Relaxed structures: MnHfF6

In MnHfF6, every Mn atom was replaced by Cr, Fe, Cu or Cd. Each began in the structure of MnHfF6, and the atoms and the lattice relaxed within its symmetry.

MnHfF6 (R-3), spin-polarized, relaxed in PBEsol (ABINIT):
{"group": "R-3", "cell": {"a": 5.754, "c": 14.152}, "sites": [["F", "18f", 0.0088, 0.529, 0.2478], ["Hf", "3b", 0, 0, 0.5], ["Mn", "3a", 0, 0, 0]]}

CdHfF6 (R-3), relaxed in PBEsol (ABINIT):
{"group": "R-3", "cell": {"a": 5.916, "c": 14.561}, "sites": [["Cd", "3a", 0, 0, 0], ["F", "18f", 0.0183, 0.4809, 0.2454], ["Hf", "3b", 0, 0, 0.5]]}

CuHfF6 (R-3m), held on the lattice of MnHfF6, relaxed in PBEsol (ABINIT):
{"group": "R-3m", "cell": {"a": 5.761, "c": 14.146}, "sites": [["Cu", "3a", 0, 0, 0], ["F", "18h", 0.0047, 0.5024, 0.2487], ["Hf", "3b", 0, 0, 0.5]]}
